Relaxed structures from a DFT study of these cases:
- MoOCl4 adsorbed on bare Ir(111)
- the reaction MoOCl4 → MoOCl3* + Cl* on bare Ir(111)

They can include metastable forms and reference structures, such as a clean host or a free molecule. Learned potentials proposed many of the starting structures, and made any amorphous part.

A slab (Cl4Ir64MoO), relaxed in r2SCAN+rVV10 with the first 32 atoms held:
70
Lattice="10.8437 0 0 -5.4218 9.3909 0 0 0 25" pbc="T T F"
Ir 0 1.565 6
Ir 2.711 1.565 6
Ir 5.422 1.565 6
Ir 8.133 1.565 6
Ir -1.356 3.913 6
Ir 1.356 3.913 6
Ir 4.066 3.913 6
Ir 6.777 3.913 6
Ir -2.711 6.261 6
Ir 0 6.261 6
Ir 2.711 6.261 6
Ir 5.422 6.261 6
Ir -4.066 8.608 6
Ir -1.356 8.608 6
Ir 1.356 8.608 6
Ir 4.066 8.608 6
Ir 1.356 0.783 8.214
Ir 4.066 0.783 8.214
Ir 6.777 0.783 8.214
Ir 9.488 0.783 8.214
Ir 0 3.13 8.214
Ir 2.711 3.13 8.214
Ir 5.422 3.13 8.214
Ir 8.133 3.13 8.214
Ir -1.356 5.478 8.214
Ir 1.356 5.478 8.214
Ir 4.066 5.478 8.214
Ir 6.777 5.478 8.214
Ir -2.711 7.826 8.214
Ir 0 7.826 8.214
Ir 2.711 7.826 8.214
Ir 5.422 7.826 8.214
Ir -0.002 0.02 10.402
Ir 2.708 0.016 10.396
Ir 5.414 0.01 10.38
Ir 8.132 0.007 10.381
Ir 1.364 2.343 10.434
Ir -1.346 2.358 10.432
Ir 4.052 2.359 10.439
Ir 6.775 2.351 10.383
Ir -2.699 4.686 10.402
Ir 0.001 4.689 10.39
Ir 2.706 4.685 10.398
Ir 5.405 4.687 10.404
Ir -1.354 7.042 10.381
Ir 1.354 7.041 10.382
Ir 4.06 7.04 10.381
Ir 6.773 7.043 10.369
Ir 0.012 6.287 12.55
Ir -4.072 8.56 12.543
Ir -1.34 8.587 12.548
Ir -0.035 1.501 12.622
Ir 5.454 1.547 12.56
Ir 8.105 1.546 12.56
Ir -1.378 3.944 12.628
Ir 4.09 3.946 12.626
Ir 6.779 3.909 12.558
Ir 1.36 3.959 12.62
Ir -2.723 6.274 12.551
Ir 2.699 6.286 12.553
Ir 5.44 6.274 12.551
Ir 1.355 8.613 12.562
Ir 4.051 8.586 12.556
Ir 2.736 1.53 12.714
O 0.109 1.483 14.668
Mo 1.252 2.815 14.833
Cl 3.705 4.202 14.939
Cl -0.929 4.172 14.957
Cl 2.968 1.116 15.057
Cl 1.368 3.475 17.024

A slab (Cl4Ir64MoO), relaxed in r2SCAN+rVV10 with the first 32 atoms held:
70
Lattice="10.8437 0 0 -5.4218 9.3909 0 0 0 25" pbc="T T F"
Ir 0 1.565 6
Ir 2.711 1.565 6
Ir 5.422 1.565 6
Ir 8.133 1.565 6
Ir -1.356 3.913 6
Ir 1.356 3.913 6
Ir 4.066 3.913 6
Ir 6.777 3.913 6
Ir -2.711 6.261 6
Ir 0 6.261 6
Ir 2.711 6.261 6
Ir 5.422 6.261 6
Ir -4.066 8.608 6
Ir -1.356 8.608 6
Ir 1.356 8.608 6
Ir 4.066 8.608 6
Ir 1.356 0.783 8.214
Ir 4.066 0.783 8.214
Ir 6.777 0.783 8.214
Ir 9.488 0.783 8.214
Ir 0 3.13 8.214
Ir 2.711 3.13 8.214
Ir 5.422 3.13 8.214
Ir 8.133 3.13 8.214
Ir -1.356 5.478 8.214
Ir 1.356 5.478 8.214
Ir 4.066 5.478 8.214
Ir 6.777 5.478 8.214
Ir -2.711 7.826 8.214
Ir 0 7.826 8.214
Ir 2.711 7.826 8.214
Ir 5.422 7.826 8.214
Ir 2.709 0.004 10.368
Ir 6.773 2.349 10.381
Ir 9.482 2.342 10.378
Ir 1.353 2.357 10.381
Ir 4.064 2.366 10.399
Ir 0.002 4.7 10.379
Ir 2.715 4.706 10.398
Ir 5.402 4.705 10.434
Ir 8.122 4.698 10.377
Ir -1.352 7.042 10.38
Ir 1.363 7.047 10.397
Ir 6.762 7.041 10.394
Ir 0.01 9.386 10.398
Ir 2.707 9.374 10.434
Ir 5.41 9.383 10.394
Ir 4.065 7.046 10.459
Ir 2.705 1.544 12.55
Ir 0.011 1.591 12.549
Ir -2.684 6.258 12.548
Ir -4.028 8.631 12.541
Ir -1.375 8.614 12.549
Ir 5.424 1.567 12.552
Ir 8.132 1.601 12.555
Ir -1.36 3.912 12.559
Ir 1.324 3.91 12.551
Ir 4.055 3.881 12.614
Ir 6.808 3.896 12.556
Ir -0.02 6.238 12.552
Ir 1.322 8.614 12.613
Ir 2.668 6.237 12.671
Ir 5.475 6.255 12.661
Ir 4.088 8.656 12.661
Cl 3.692 4.049 14.929
Cl 1.288 8.228 14.93
Mo 3.484 6.709 14.996
Cl 5.848 6.273 15.071
Cl 4.297 8.972 15.068
O 2.689 6.253 16.397

A slab (Cl4Ir64MoO), relaxed in r2SCAN+rVV10 with the first 32 atoms held:
70
Lattice="10.8437 0 0 -5.4218 9.3909 0 0 0 25" pbc="T T F"
Ir 0 1.565 6
Ir 2.711 1.565 6
Ir 5.422 1.565 6
Ir 8.133 1.565 6
Ir -1.356 3.913 6
Ir 1.356 3.913 6
Ir 4.066 3.913 6
Ir 6.777 3.913 6
Ir -2.711 6.261 6
Ir 0 6.261 6
Ir 2.711 6.261 6
Ir 5.422 6.261 6
Ir -4.066 8.608 6
Ir -1.356 8.608 6
Ir 1.356 8.608 6
Ir 4.066 8.608 6
Ir 1.356 0.783 8.214
Ir 4.066 0.783 8.214
Ir 6.777 0.783 8.214
Ir 9.488 0.783 8.214
Ir 0 3.13 8.214
Ir 2.711 3.13 8.214
Ir 5.422 3.13 8.214
Ir 8.133 3.13 8.214
Ir -1.356 5.478 8.214
Ir 1.356 5.478 8.214
Ir 4.066 5.478 8.214
Ir 6.777 5.478 8.214
Ir -2.711 7.826 8.214
Ir 0 7.826 8.214
Ir 2.711 7.826 8.214
Ir 5.422 7.826 8.214
Ir 5.423 0.009 10.439
Ir 8.126 0.008 10.44
Ir 1.352 2.341 10.378
Ir 4.069 2.342 10.392
Ir 6.773 2.334 10.433
Ir 9.479 2.342 10.393
Ir -0.004 4.707 10.379
Ir 2.708 4.707 10.379
Ir 5.419 4.694 10.376
Ir 8.13 4.693 10.377
Ir -4.069 7.05 10.378
Ir -1.354 7.059 10.396
Ir 1.353 7.057 10.378
Ir 4.06 7.058 10.395
Ir -2.696 9.385 10.411
Ir 5.402 9.386 10.411
Ir -1.341 3.94 12.548
Ir 4.051 3.939 12.548
Ir 6.777 3.959 12.548
Ir 0.015 6.236 12.548
Ir 2.694 6.234 12.548
Ir 0.028 1.585 12.552
Ir 2.682 1.584 12.552
Ir 1.356 3.906 12.561
Ir -2.728 6.247 12.551
Ir 5.437 6.247 12.55
Ir -4.067 8.608 12.555
Ir -1.379 8.582 12.615
Ir 4.09 8.581 12.616
Ir 5.393 1.614 12.658
Ir 8.161 1.614 12.659
Ir 1.358 8.565 12.682
Cl -1.067 8.353 14.93
Cl 3.777 8.351 14.93
Mo 6.771 0.097 15.008
Cl 5.218 1.929 15.074
Cl 8.328 1.927 15.073
O 1.355 8.543 16.388

A slab (Cl4Ir64MoO), relaxed in r2SCAN+rVV10 with the first 32 atoms held:
70
Lattice="10.8437 0 0 -5.4218 9.3909 0 0 0 25" pbc="T T F"
Ir 0 1.565 6
Ir 2.711 1.565 6
Ir 5.422 1.565 6
Ir 8.133 1.565 6
Ir -1.356 3.913 6
Ir 1.356 3.913 6
Ir 4.066 3.913 6
Ir 6.777 3.913 6
Ir -2.711 6.261 6
Ir 0 6.261 6
Ir 2.711 6.261 6
Ir 5.422 6.261 6
Ir -4.066 8.608 6
Ir -1.356 8.608 6
Ir 1.356 8.608 6
Ir 4.066 8.608 6
Ir 1.356 0.783 8.214
Ir 4.066 0.783 8.214
Ir 6.777 0.783 8.214
Ir 9.488 0.783 8.214
Ir 0 3.13 8.214
Ir 2.711 3.13 8.214
Ir 5.422 3.13 8.214
Ir 8.133 3.13 8.214
Ir -1.356 5.478 8.214
Ir 1.356 5.478 8.214
Ir 4.066 5.478 8.214
Ir 6.777 5.478 8.214
Ir -2.711 7.826 8.214
Ir 0 7.826 8.214
Ir 2.711 7.826 8.214
Ir 5.422 7.826 8.214
Ir 2.708 0.003 10.381
Ir 5.435 0.012 10.434
Ir 10.825 0.012 10.434
Ir 1.339 2.341 10.4
Ir 4.076 2.341 10.398
Ir 6.778 2.339 10.397
Ir 9.482 2.339 10.398
Ir -0.009 4.693 10.38
Ir 2.707 4.695 10.368
Ir 5.424 4.693 10.38
Ir 8.13 4.691 10.379
Ir -1.354 7.052 10.378
Ir 1.357 7.058 10.394
Ir 4.06 7.058 10.394
Ir 6.77 7.052 10.377
Ir 8.13 0 10.459
Ir 1.371 3.928 12.55
Ir 4.052 3.927 12.549
Ir -0.017 6.239 12.549
Ir 2.711 6.216 12.541
Ir 5.437 6.239 12.548
Ir 0.021 1.591 12.614
Ir 2.711 1.563 12.552
Ir 5.401 1.591 12.614
Ir -1.368 3.942 12.551
Ir 6.787 3.942 12.552
Ir -2.712 6.266 12.56
Ir -4.036 8.591 12.556
Ir -1.387 8.591 12.555
Ir 8.132 1.614 12.67
Ir 1.325 8.566 12.661
Ir 4.098 8.565 12.661
Cl -0.31 1.821 14.929
Cl 5.725 1.813 14.93
Mo 8.131 0.673 14.997
Cl 1.156 8.227 15.067
Cl 4.268 8.232 15.07
O 8.129 1.585 16.401

A slab (Cl4Ir64MoO), relaxed in r2SCAN+rVV10 with the first 32 atoms held:
70
Lattice="10.8437 0 0 -5.4218 9.3909 0 0 0 25" pbc="T T F"
Ir 0 1.565 6
Ir 2.711 1.565 6
Ir 5.422 1.565 6
Ir 8.133 1.565 6
Ir -1.356 3.913 6
Ir 1.356 3.913 6
Ir 4.066 3.913 6
Ir 6.777 3.913 6
Ir -2.711 6.261 6
Ir 0 6.261 6
Ir 2.711 6.261 6
Ir 5.422 6.261 6
Ir -4.066 8.608 6
Ir -1.356 8.608 6
Ir 1.356 8.608 6
Ir 4.066 8.608 6
Ir 1.356 0.783 8.214
Ir 4.066 0.783 8.214
Ir 6.777 0.783 8.214
Ir 9.488 0.783 8.214
Ir 0 3.13 8.214
Ir 2.711 3.13 8.214
Ir 5.422 3.13 8.214
Ir 8.133 3.13 8.214
Ir -1.356 5.478 8.214
Ir 1.356 5.478 8.214
Ir 4.066 5.478 8.214
Ir 6.777 5.478 8.214
Ir -2.711 7.826 8.214
Ir 0 7.826 8.214
Ir 2.711 7.826 8.214
Ir 5.422 7.826 8.214
Ir 2.707 0.002 10.381
Ir 5.423 0.002 10.378
Ir 8.135 0.012 10.397
Ir 10.829 0.007 10.432
Ir 1.357 2.335 10.433
Ir 4.069 2.344 10.382
Ir 6.767 2.335 10.418
Ir -1.359 2.356 10.424
Ir -2.706 4.689 10.393
Ir -0.018 4.683 10.405
Ir 2.708 4.697 10.37
Ir 5.426 4.693 10.376
Ir 6.772 7.046 10.376
Ir -1.36 7.066 10.414
Ir 1.356 7.05 10.38
Ir 4.06 7.068 10.399
Ir 1.352 8.584 12.546
Ir 0.076 1.561 12.627
Ir 2.707 1.588 12.573
Ir 5.447 1.59 12.587
Ir 1.389 3.945 12.554
Ir 6.745 3.932 12.554
Ir 4.067 3.953 12.552
Ir 2.703 6.241 12.553
Ir 5.434 6.245 12.558
Ir -2.724 6.271 12.553
Ir 0.015 6.263 12.556
Ir -4.06 8.566 12.552
Ir -1.354 8.56 12.591
Ir 4.066 8.563 12.633
Ir 8.072 1.554 12.673
Ir -1.347 3.953 12.688
Cl 4.062 0.804 14.495
O 0.039 1.631 14.676
Mo 9.125 1.808 14.805
Cl 3.754 8.696 15.014
Cl -1.57 4.173 15.086
Cl 7.705 1.715 16.594
